Relaxed point defects in CdBe4Te5 (I-4m2)

Each is one defect in a periodic cell, named by the atoms that it adds and removes. Nearby atoms may have rearranged, and its site needn't be the most stable one. Unless it was free, the lattice is the bulk crystal's, which may come from another functional.

Be in place of one Te atom (Be37Cd9Te44, charge +3, atomic moments summing to 0.4 μB), loosely relaxed in r2SCAN+rVV10:
90
Lattice="12.2219 0 0 0 12.2219 0 6.1109 6.1109 14.8058" pbc="T T T"
Cd 12.224 0.014 0.025
Cd 4.02 0.053 0.008
Cd 0.012 4.061 0.022
Cd 4.037 4.074 0.008
Cd 0.024 8.146 0.041
Te 8.237 6.016 1.847
Te 8.143 1.979 1.92
Te 12.221 2.043 1.911
Te 4.056 2.064 1.912
Te 12.269 6.099 1.909
Te 4.105 6.151 1.903
Te 4.006 10.176 1.904
Te 12.183 10.189 1.921
Te 8.085 10.099 1.969
Be 7.051 8.001 2.592
Be 6.007 10.628 3.022
Be 6.135 5.908 3.103
Be 6.08 2.075 3.248
Be 2.022 2.049 3.267
Be 10.21 2.027 3.26
Be 2.058 6.09 3.291
Be 10.29 6.073 3.307
Be 1.981 10.229 3.302
Be 10.224 10.19 3.345
Te 2.01 8.154 4.639
Te 2.036 4.074 4.658
Te 6.119 4.103 4.669
Te 10.196 4.055 4.658
Te 10.216 8.125 4.662
Te 2.007 12.244 4.663
Te 10.173 12.226 4.665
Te 6.085 12.279 4.7
Be 4.047 4.074 6.03
Be 8.171 4.062 6.03
Be 8.161 12.245 6.04
Be 4.012 12.254 6.044
Be 12.232 4.071 6.054
Be 12.241 8.144 6.093
Be 12.213 12.23 6.063
Be 8.557 8.139 6.351
Be 3.63 8.162 6.353
Te 4.08 6.105 7.427
Te 8.123 6.088 7.431
Te 12.214 6.104 7.437
Te 4.076 10.217 7.433
Te 8.11 10.201 7.418
Te 12.209 10.191 7.437
Te 4.061 14.275 7.422
Te 8.137 14.266 7.42
Te 12.209 14.264 7.427
Be 6.099 6.13 8.84
Be 10.189 6.106 8.831
Be 14.238 6.111 8.833
Be 6.095 10.169 8.844
Be 10.18 10.192 8.825
Be 14.233 10.195 8.838
Be 6.098 14.265 8.799
Be 10.175 14.262 8.802
Be 14.243 14.271 8.804
Te 6.102 8.146 10.205
Te 10.161 8.15 10.188
Te 14.245 8.15 10.204
Te 6.1 12.228 10.179
Te 10.161 12.228 10.183
Te 14.25 12.237 10.191
Te 6.1 16.3 10.182
Te 10.163 16.292 10.186
Te 14.247 16.299 10.195
Be 12.205 12.218 11.545
Be 12.205 16.308 11.55
Be 16.284 8.15 11.584
Be 8.139 8.157 11.595
Be 12.193 8.151 11.566
Be 8.131 12.223 11.576
Be 16.284 12.221 11.563
Be 8.133 16.303 11.577
Be 16.283 16.301 11.563
Te 8.117 6.113 12.929
Te 12.157 6.103 12.922
Te 16.308 6.098 12.932
Te 8.136 10.199 12.934
Te 12.161 10.193 12.91
Te 16.324 10.193 12.926
Te 8.112 14.264 12.922
Te 12.171 14.262 12.89
Te 16.353 14.262 12.921
Cd 14.262 14.181 14.637
Cd 14.224 6.193 14.708
Cd 14.235 9.947 14.668
Cd 10.146 14.265 14.765

Be in place of one Te atom (Be37Cd9Te44, charge -3, atomic moments summing to 0.5 μB), loosely relaxed in r2SCAN+rVV10:
90
Lattice="12.2219 0 0 0 12.2219 0 6.1109 6.1109 14.8058" pbc="T T T"
Cd 12.213 8.144 0.129
Cd 11.641 0.772 0.456
Cd 0.721 3.282 0.564
Te 12.214 5.937 1.796
Te 12.215 10.351 1.8
Te 4.094 2.046 1.886
Te 8.158 2.03 1.883
Te 4.055 6.104 1.862
Te 8.16 6.075 1.856
Te 4.056 10.222 1.858
Te 8.158 10.19 1.859
Be 12.227 1.988 2.37
Be 10.3 1.969 3.138
Be 1.937 2.106 3.12
Be 6.125 2.036 3.189
Be 1.973 6.109 3.214
Be 6.11 6.099 3.196
Be 10.229 6.057 3.212
Be 1.988 10.237 3.211
Be 6.107 10.196 3.197
Be 10.237 10.186 3.216
Te 10.17 4.037 4.617
Te 2.062 4.088 4.624
Te 6.115 4.076 4.619
Te 6.109 8.148 4.599
Te 10.195 8.127 4.592
Te 2.021 8.168 4.59
Te 6.111 12.219 4.62
Te 10.162 12.204 4.63
Te 2.056 12.26 4.609
Be 4.067 4.099 6.001
Be 8.166 4.089 6.001
Be 12.222 4.074 5.963
Be 8.16 8.143 5.986
Be 4.059 8.156 5.985
Be 12.219 8.151 5.99
Be 4.057 12.207 5.998
Be 8.155 12.197 6.004
Be 12.227 12.227 5.96
Te 4.074 6.13 7.397
Te 8.142 6.121 7.399
Te 12.223 6.111 7.379
Te 4.078 10.178 7.397
Te 8.143 10.169 7.399
Te 12.217 10.191 7.379
Te 4.07 14.265 7.385
Te 8.147 14.256 7.387
Te 12.219 14.262 7.371
Be 6.106 6.133 8.789
Be 10.192 6.12 8.776
Be 14.252 6.125 8.782
Be 6.112 10.168 8.791
Be 10.187 10.178 8.783
Be 14.247 10.182 8.774
Be 6.107 14.262 8.769
Be 10.192 14.269 8.77
Be 14.248 14.256 8.769
Te 6.109 12.228 10.15
Te 10.175 8.145 10.172
Te 6.103 8.151 10.174
Te 14.254 8.16 10.17
Te 10.191 12.231 10.16
Te 14.272 12.219 10.165
Te 6.101 16.298 10.152
Te 10.166 16.305 10.165
Te 14.246 16.295 10.159
Be 8.149 8.12 11.605
Be 12.215 8.152 11.564
Be 16.28 8.194 11.606
Be 8.149 12.237 11.562
Be 12.234 12.212 11.557
Be 16.304 12.155 11.602
Be 12.202 16.311 11.557
Be 16.283 16.288 11.567
Be 8.13 16.361 11.598
Te 12.13 6.112 12.929
Te 16.288 6.102 12.884
Te 8.123 10.208 12.886
Te 12.3 10.189 12.93
Te 16.332 14.242 12.918
Te 8.101 14.28 12.921
Te 12.218 14.262 12.913
Te 7.903 6.118 12.969
Te 16.544 10.183 12.977
Cd 14.47 10.131 14.749
Cd 14.238 6.139 14.757
Cd 9.97 6.17 14.757
Cd 10.185 10.162 14.75
Cd 14.29 14.244 14.795
Cd 10.148 14.275 14.795

One interstitial Be atom (Be73Cd18Te90, charge +2), relaxed in r2SCAN+rVV10:
181
Lattice="-12.2219 -12.2219 0 -2.037 -10.1849 14.8058 -16.2958 8.1479 0" pbc="T T T"
Cd -16.304 -8.165 0.003
Cd -8.177 -8.161 0.002
Cd -28.49 -4.058 -0.001
Cd -20.372 -4.056 0.001
Cd -12.236 -4.069 0
Cd -16.266 -0.025 0
Cd -8.18 0.025 0.002
Cd -12.211 4.072 -0.001
Te -16.296 -10.232 1.894
Te -12.215 -10.18 1.88
Te -24.443 -6.111 1.882
Te -20.37 -6.091 1.882
Te -16.292 -6.128 1.882
Te -12.219 -6.108 1.882
Te -8.156 -6.107 1.879
Te -24.446 -2.04 1.88
Te -20.366 -1.99 1.893
Te -16.285 -2.048 1.88
Te -12.219 -2.033 1.882
Te -8.158 -2.029 1.88
Te -4.074 -2 1.874
Te -20.366 2.003 1.873
Te -16.283 2.031 1.877
Te -12.224 2.035 1.883
Te -8.155 2.048 1.882
Te -16.286 6.11 1.877
Be -4.08 -4.073 3.138
Be -18.353 -10.179 3.238
Be -14.238 -10.181 3.238
Be -10.182 -10.181 3.241
Be -6.163 -6.18 3.242
Be -26.469 -6.097 3.244
Be -22.407 -6.106 3.239
Be -18.331 -6.11 3.234
Be -14.255 -6.113 3.238
Be -10.194 -6.122 3.245
Be -22.422 -2.037 3.238
Be -18.309 -2.041 3.237
Be -14.251 -2.042 3.242
Be -10.196 -2.021 3.246
Be -6.165 -1.962 3.243
Be -1.981 -1.965 3.243
Be -18.274 1.965 3.242
Be -14.247 2.023 3.246
Be -10.191 2.042 3.242
Te -18.34 -12.206 4.648
Te -14.254 -12.207 4.647
Te -10.18 -12.216 4.631
Te -14.261 -8.15 4.627
Te -6.116 -8.158 4.647
Te -26.46 -8.147 4.621
Te -22.402 -8.144 4.626
Te -18.329 -8.147 4.624
Te -10.189 -8.149 4.633
Te -22.401 -4.068 4.625
Te -18.334 -4.072 4.623
Te -14.261 -4.077 4.627
Te -10.207 -4.072 4.621
Te -6.108 -4.071 4.631
Te -2.041 -4.074 4.629
Te -18.325 -0.014 4.647
Te -14.254 -0.005 4.632
Te -10.189 0.006 4.633
Be -20.388 -12.212 6.023
Be -16.295 -12.212 6.027
Be -12.203 -12.211 6.019
Be -8.165 -8.156 6.022
Be -24.421 -8.147 6.025
Be -20.367 -8.149 6.01
Be -16.295 -8.147 6.014
Be -12.226 -8.149 6.017
Be -24.436 -4.071 6.014
Be -20.366 -4.075 6.012
Be -16.295 -4.076 6.01
Be -12.242 -4.076 6.028
Be -20.368 -0.009 6.026
Be -16.275 -0.012 6.021
Be -12.22 -0.002 6.025
Be -28.366 -8.147 6.113
Be -8.304 -4.074 6.119
Be -4.073 -4.074 6.088
Te -16.294 -14.251 7.408
Te -12.219 -14.248 7.407
Te -24.437 -10.184 7.401
Te -20.368 -10.181 7.4
Te -16.295 -10.183 7.4
Te -12.222 -10.184 7.4
Te -8.148 -10.187 7.4
Te -24.439 -6.109 7.396
Te -20.366 -6.113 7.39
Te -16.294 -6.111 7.391
Te -12.226 -6.113 7.398
Te -8.153 -6.122 7.412
Te -4.073 -6.119 7.409
Te -20.366 -2.04 7.4
Te -16.292 -2.043 7.397
Te -12.225 -2.04 7.404
Te -8.151 -2.028 7.412
Te -16.293 2.028 7.406
Be -18.332 -14.268 8.799
Be -14.255 -14.263 8.8
Be -10.168 -14.259 8.788
Be -26.463 -10.188 8.791
Be -22.402 -10.188 8.785
Be -18.332 -10.188 8.782
Be -14.257 -10.185 8.786
Be -10.185 -10.182 8.781
Be -6.109 -10.182 8.78
Be -22.399 -6.111 8.774
Be -18.328 -6.112 8.772
Be -14.262 -6.113 8.783
Be -10.205 -6.108 8.796
Be -6.113 -6.107 8.8
Be -2.032 -6.105 8.798
Be -18.326 -2.038 8.78
Be -14.26 -2.045 8.786
Be -10.201 -2.041 8.799
Te -18.333 -16.299 10.178
Te -14.258 -16.296 10.176
Te -26.483 -12.227 10.162
Te -22.407 -12.221 10.171
Te -18.326 -12.226 10.163
Te -14.257 -12.223 10.168
Te -10.186 -12.222 10.161
Te -26.48 -8.148 10.164
Te -22.403 -8.145 10.161
Te -18.328 -8.146 10.158
Te -14.26 -8.148 10.165
Te -10.193 -8.147 10.165
Te -6.11 -8.15 10.17
Te -22.404 -4.074 10.159
Te -18.324 -4.077 10.159
Te -14.258 -4.078 10.168
Te -10.188 -4.074 10.177
Te -18.326 0.001 10.162
Be -24.45 -12.231 11.549
Be -20.361 -12.234 11.548
Be -8.144 -12.227 11.535
Be -24.438 -8.143 11.538
Be -20.365 -8.143 11.535
Be -8.158 -8.139 11.547
Be -4.064 -8.138 11.547
Be -20.364 -4.078 11.533
Be -20.374 -16.298 11.568
Be -16.296 -16.298 11.57
Be -12.217 -16.297 11.565
Be -28.514 -12.223 11.56
Be -16.292 -12.227 11.562
Be -12.22 -12.222 11.56
Be -16.294 -8.149 11.557
Be -12.227 -8.145 11.56
Be -16.292 -4.077 11.559
Be -12.226 -4.075 11.565
Te -16.306 -18.341 12.918
Te -12.232 -18.335 12.913
Te -24.442 -14.253 12.916
Te -20.372 -14.256 12.918
Te -16.3 -14.261 12.916
Te -12.237 -14.259 12.914
Te -8.188 -14.258 12.9
Te -24.498 -10.176 12.89
Te -20.317 -10.178 12.889
Te -16.292 -10.185 12.908
Te -12.228 -10.185 12.909
Te -8.205 -10.194 12.889
Te -4.022 -10.193 12.888
Te -20.331 -6.109 12.9
Te -16.282 -6.114 12.913
Te -12.222 -6.111 12.915
Te -8.153 -6.119 12.918
Te -16.29 -2.039 12.911
Cd -22.407 -10.376 14.639
Cd -6.113 -9.991 14.638
Cd -22.407 -6.109 14.688
Cd -22.415 -18.313 14.804
Cd -14.269 -18.324 14.801
Cd -26.475 -14.266 14.799
Cd -18.334 -14.277 14.801
Cd -10.215 -14.252 14.8
Cd -14.261 -10.183 14.801
Cd -18.303 -6.115 14.797

Te in place of one Cd atom (Be72Cd17Te91, charge +2), relaxed in r2SCAN+rVV10:
180
Lattice="-12.2219 -12.2219 0 -2.037 -10.1849 14.8058 -16.2958 8.1479 0" pbc="T T T"
Cd -16.323 -8.121 0.003
Cd -8.13 -8.127 0
Cd -24.386 -4.077 0.048
Cd -20.372 -4.076 0.004
Cd -16.31 -4.056 -0.001
Cd -8.161 -4.065 -0.001
Cd -4.098 -4.093 0
Cd -20.365 -0.005 -0.001
Cd -8.152 0.001 0.003
Cd -12.201 4.045 0
Cd -8.152 4.072 0.006
Cd -4.136 0.002 0.054
Te -16.303 -10.164 1.893
Te -24.438 -6.132 1.89
Te -20.369 -6.112 1.886
Te -16.3 -6.097 1.885
Te -12.221 -6.123 1.893
Te -8.146 -6.104 1.885
Te -4.084 -2.054 1.894
Te -24.437 -2.023 1.892
Te -20.37 -2.038 1.885
Te -16.297 -2.023 1.887
Te -12.22 -2.05 1.888
Te -8.152 -2.035 1.887
Te -20.373 2.032 1.886
Te -16.299 2.049 1.895
Te -12.22 2.02 1.881
Te -8.151 2.035 1.887
Te -12.223 -10.065 2.001
Te -16.3 5.99 2.005
Be -18.334 -6.109 3.245
Be -14.268 -6.107 3.239
Be -10.175 -6.105 3.242
Be -6.112 -6.107 3.245
Be -18.333 -2.034 3.242
Be -14.258 -2.036 3.238
Be -10.186 -2.038 3.244
Be -18.344 2.038 3.242
Be -14.25 2.031 3.236
Be -10.187 2.03 3.245
Be -18.349 -10.186 3.255
Be -14.325 -10.199 3.302
Be -10.118 -10.2 3.3
Be -26.413 -6.096 3.299
Be -22.391 -6.113 3.253
Be -22.391 -2.037 3.253
Be -6.13 -2.033 3.255
Be -2.107 -2.019 3.303
Te -18.34 -12.221 4.638
Te -26.48 -8.158 4.641
Te -22.407 -8.153 4.631
Te -18.336 -8.148 4.631
Te -14.259 -8.139 4.644
Te -10.19 -8.139 4.646
Te -6.109 -8.145 4.632
Te -22.402 -4.076 4.634
Te -18.333 -4.072 4.63
Te -14.26 -4.076 4.63
Te -10.187 -4.075 4.635
Te -6.117 -4.071 4.634
Te -2.037 -4.077 4.646
Te -18.334 0.006 4.631
Te -14.261 0.002 4.63
Te -10.189 -0.004 4.634
Te -14.273 -12.22 4.667
Te -10.173 -12.222 4.665
Be -20.378 -12.225 6.023
Be -16.323 -12.223 6.043
Be -12.222 -12.222 6.045
Be -20.371 -8.159 6.018
Be -16.313 -8.162 6.026
Be -12.224 -8.152 6.037
Be -8.13 -8.152 6.028
Be -28.515 -8.139 6.031
Be -24.428 -8.143 6.025
Be -24.415 -4.077 6.039
Be -20.363 -4.08 6.016
Be -16.297 -4.08 6.01
Be -12.224 -4.075 6.016
Be -8.151 -4.071 6.023
Be -4.094 -4.062 6.028
Be -20.368 0.005 6.015
Be -16.296 0.004 6.011
Be -12.223 -0.001 6.016
Te -16.303 -14.259 7.414
Te -12.22 -14.257 7.414
Te -24.448 -10.187 7.399
Te -20.373 -10.189 7.404
Te -16.303 -10.187 7.412
Te -12.221 -10.187 7.413
Te -8.141 -10.186 7.407
Te -24.436 -6.112 7.411
Te -20.368 -6.121 7.393
Te -16.293 -6.118 7.392
Te -12.22 -6.109 7.404
Te -8.151 -6.111 7.403
Te -4.076 -6.105 7.395
Te -20.366 -2.038 7.391
Te -16.294 -2.038 7.388
Te -12.224 -2.039 7.399
Te -8.153 -2.039 7.405
Te -16.295 2.042 7.396
Be -18.342 -14.259 8.793
Be -14.263 -14.253 8.793
Be -10.178 -14.258 8.794
Be -26.482 -10.168 8.777
Be -22.407 -10.188 8.785
Be -18.341 -10.193 8.793
Be -14.264 -10.191 8.793
Be -10.179 -10.186 8.793
Be -6.098 -10.186 8.776
Be -22.393 -6.132 8.783
Be -18.331 -6.14 8.767
Be -14.262 -6.131 8.778
Be -10.184 -6.113 8.792
Be -6.109 -6.095 8.777
Be -2.038 -6.085 8.768
Be -18.329 -2.039 8.761
Be -14.261 -2.039 8.769
Be -10.188 -2.038 8.787
Te -18.333 -4.086 10.139
Te -18.332 0.01 10.137
Te -18.34 -16.298 10.172
Te -14.261 -16.292 10.171
Te -26.472 -12.222 10.154
Te -22.411 -12.223 10.17
Te -18.338 -12.226 10.176
Te -14.26 -12.223 10.177
Te -10.182 -12.221 10.173
Te -22.405 -8.154 10.172
Te -18.333 -8.153 10.171
Te -14.256 -8.152 10.171
Te -10.18 -8.151 10.174
Te -6.114 -8.151 10.162
Te -26.48 -8.147 10.172
Te -22.412 -4.075 10.16
Te -14.249 -4.075 10.157
Te -10.189 -4.074 10.17
Be -28.528 -12.154 11.501
Be -4.056 -8.079 11.508
Be -20.354 -4.143 11.506
Be -16.306 -4.144 11.503
Be -20.375 -16.296 11.565
Be -16.299 -16.282 11.554
Be -12.223 -16.283 11.555
Be -24.439 -12.211 11.563
Be -20.373 -12.224 11.564
Be -16.299 -12.224 11.563
Be -12.221 -12.223 11.564
Be -8.15 -12.233 11.566
Be -20.368 -8.164 11.556
Be -16.295 -8.165 11.554
Be -12.219 -8.151 11.564
Be -24.442 -8.148 11.561
Be -8.149 -8.141 11.567
Be -12.217 -4.084 11.565
Te -4.2 -10.184 12.805
Te -16.165 -2.037 12.793
Te -16.317 -18.326 12.915
Te -12.209 -18.329 12.914
Te -24.455 -14.258 12.909
Te -20.384 -14.261 12.918
Te -16.307 -14.26 12.92
Te -12.23 -14.26 12.918
Te -8.158 -14.262 12.919
Te -24.441 -10.182 12.918
Te -20.371 -10.187 12.918
Te -16.292 -10.187 12.919
Te -12.213 -10.186 12.916
Te -8.14 -10.188 12.912
Te -20.387 -6.117 12.914
Te -16.28 -6.119 12.913
Te -12.217 -6.115 12.917
Te -8.158 -6.112 12.919
Cd -14.263 -18.278 14.757
Cd -14.27 -14.26 14.801
Cd -18.331 -10.183 14.8
Cd -14.252 -10.205 14.801
Cd -18.333 -6.165 14.759
Te -18.332 -2.04 14.797

One Be vacancy (Be71Cd18Te90, charge -2), relaxed in r2SCAN+rVV10:
179
Lattice="-12.2219 -12.2219 0 -2.037 -10.1849 14.8058 -16.2958 8.1479 0" pbc="T T T"
Cd -12.233 -12.216 0.003
Cd -12.222 -8.13 0.003
Cd -8.165 -8.127 0.002
Cd -24.449 -4.072 0.006
Cd -12.21 4.053 0.005
Te -12.22 -2.038 1.829
Te -8.157 -2.039 1.83
Te -16.291 -10.189 1.879
Te -12.22 -10.177 1.885
Te -24.446 -6.113 1.884
Te -20.368 -6.115 1.874
Te -16.295 -6.107 1.876
Te -12.229 -6.1 1.893
Te -8.147 -6.098 1.89
Te -24.441 -2.033 1.884
Te -20.363 -2.031 1.878
Te -16.292 -2.036 1.872
Te -4.077 -2.033 1.873
Te -20.368 2.049 1.876
Te -16.299 2.036 1.88
Te -12.229 2.024 1.892
Te -8.146 2.025 1.885
Te -16.299 6.109 1.883
Be -18.335 -10.183 3.233
Be -14.259 -10.19 3.244
Be -10.183 -10.188 3.246
Be -26.482 -6.104 3.245
Be -22.403 -6.107 3.234
Be -18.331 -6.107 3.231
Be -14.259 -6.119 3.244
Be -10.187 -6.123 3.241
Be -6.112 -6.109 3.234
Be -22.4 -2.034 3.237
Be -18.322 -2.03 3.232
Be -14.234 -2.035 3.209
Be -10.188 -2.039 3.193
Be -6.138 -2.035 3.205
Be -2.046 -2.031 3.239
Be -18.333 2.049 3.238
Be -14.26 2.047 3.243
Be -10.185 2.042 3.234
Te -18.343 -12.225 4.617
Te -14.262 -12.223 4.638
Te -10.181 -12.22 4.638
Te -14.26 -8.154 4.638
Te -10.186 -8.156 4.639
Te -26.486 -8.139 4.636
Te -22.405 -8.142 4.623
Te -18.334 -8.142 4.621
Te -6.103 -8.145 4.626
Te -22.401 -4.071 4.624
Te -18.331 -4.068 4.625
Te -14.255 -4.069 4.623
Te -10.188 -4.071 4.616
Te -6.122 -4.068 4.617
Te -2.038 -4.066 4.636
Te -18.33 0.007 4.627
Te -14.257 -0.001 4.624
Te -10.189 -0.006 4.614
Be -20.378 -12.224 6.004
Be -16.31 -12.225 6.017
Be -12.222 -12.222 6.039
Be -16.303 -8.154 6.017
Be -12.221 -8.176 6.038
Be -8.139 -8.154 6.017
Be -28.519 -8.118 6.039
Be -24.437 -8.14 6.015
Be -20.369 -8.147 6.008
Be -24.434 -4.073 6.024
Be -20.366 -4.072 6.014
Be -16.289 -4.075 6.012
Be -12.217 -4.081 6.012
Be -8.157 -4.078 6.008
Be -4.089 -4.065 6.012
Be -20.365 0.007 6.018
Be -16.29 0.009 6.017
Be -12.217 0.002 6.01
Te -16.308 -14.264 7.393
Te -12.223 -14.244 7.427
Te -24.447 -10.184 7.398
Te -20.379 -10.185 7.388
Te -16.309 -10.182 7.391
Te -12.222 -10.199 7.425
Te -8.135 -10.18 7.395
Te -24.433 -6.116 7.393
Te -20.361 -6.111 7.392
Te -16.29 -6.11 7.399
Te -12.219 -6.117 7.399
Te -8.147 -6.112 7.4
Te -4.073 -6.106 7.403
Te -20.358 -2.034 7.395
Te -16.291 -2.035 7.396
Te -12.224 -2.039 7.395
Te -8.156 -2.04 7.392
Te -16.297 2.044 7.401
Be -18.339 -14.257 8.779
Be -14.285 -14.196 8.821
Be -10.159 -14.195 8.821
Be -26.481 -10.162 8.797
Be -22.409 -10.178 8.782
Be -18.34 -10.191 8.776
Be -14.285 -10.249 8.818
Be -10.159 -10.249 8.82
Be -6.103 -10.191 8.781
Be -22.4 -6.106 8.778
Be -18.327 -6.119 8.784
Be -14.252 -6.134 8.797
Be -10.183 -6.131 8.798
Be -6.111 -6.113 8.789
Be -2.036 -6.092 8.8
Be -18.325 -2.035 8.787
Be -14.255 -2.038 8.787
Be -10.187 -2.04 8.782
Te -18.334 -16.296 10.169
Te -14.257 -16.288 10.178
Te -26.482 -12.22 10.166
Te -22.42 -12.22 10.163
Te -18.366 -12.223 10.162
Te -14.257 -12.221 10.194
Te -10.19 -12.221 10.196
Te -18.333 -8.153 10.169
Te -14.253 -8.158 10.177
Te -10.186 -8.157 10.176
Te -6.11 -8.153 10.17
Te -26.485 -8.137 10.177
Te -22.406 -8.144 10.168
Te -22.377 -4.075 10.165
Te -18.318 -4.077 10.167
Te -14.252 -4.076 10.168
Te -10.182 -4.073 10.17
Te -18.333 0 10.172
Be -16.277 -12.223 11.489
Be -8.17 -12.22 11.492
Be -20.367 -16.298 11.566
Be -16.289 -16.279 11.566
Be -12.222 -16.269 11.633
Be -28.517 -12.238 11.568
Be -24.45 -12.206 11.565
Be -20.383 -12.222 11.555
Be -16.286 -8.169 11.564
Be -12.219 -8.176 11.632
Be -8.155 -8.164 11.566
Be -24.451 -8.125 11.564
Be -20.369 -8.146 11.56
Be -4.076 -8.147 11.567
Be -20.357 -4.073 11.555
Be -16.285 -4.088 11.566
Be -12.217 -4.059 11.569
Te -12.223 -14.193 12.822
Te -12.226 -10.253 12.82
Te -12.228 -18.365 12.918
Te -16.296 -18.33 12.92
Te -20.363 -14.258 12.92
Te -24.45 -14.24 12.919
Te -16.282 -14.246 12.911
Te -8.167 -14.244 12.911
Te -24.453 -10.173 12.92
Te -20.366 -10.185 12.918
Te -16.283 -10.2 12.91
Te -8.166 -10.196 12.91
Te -4.085 -10.186 12.921
Te -20.376 -6.108 12.919
Te -16.288 -6.122 12.921
Te -12.221 -6.081 12.918
Te -8.151 -6.115 12.92
Te -16.3 -2.055 12.922
Cd -14.146 -14.292 14.745
Cd -10.305 -14.289 14.746
Cd -14.146 -10.153 14.746
Cd -10.305 -10.155 14.742
Cd -18.335 -18.335 14.802
Cd -22.404 -14.259 14.8
Cd -18.302 -14.259 14.789
Cd -6.142 -14.249 14.784
Cd -22.409 -10.175 14.799
Cd -18.307 -10.185 14.787
Cd -6.146 -10.182 14.79
Cd -18.333 -6.111 14.801
Cd -10.192 -6.133 14.804
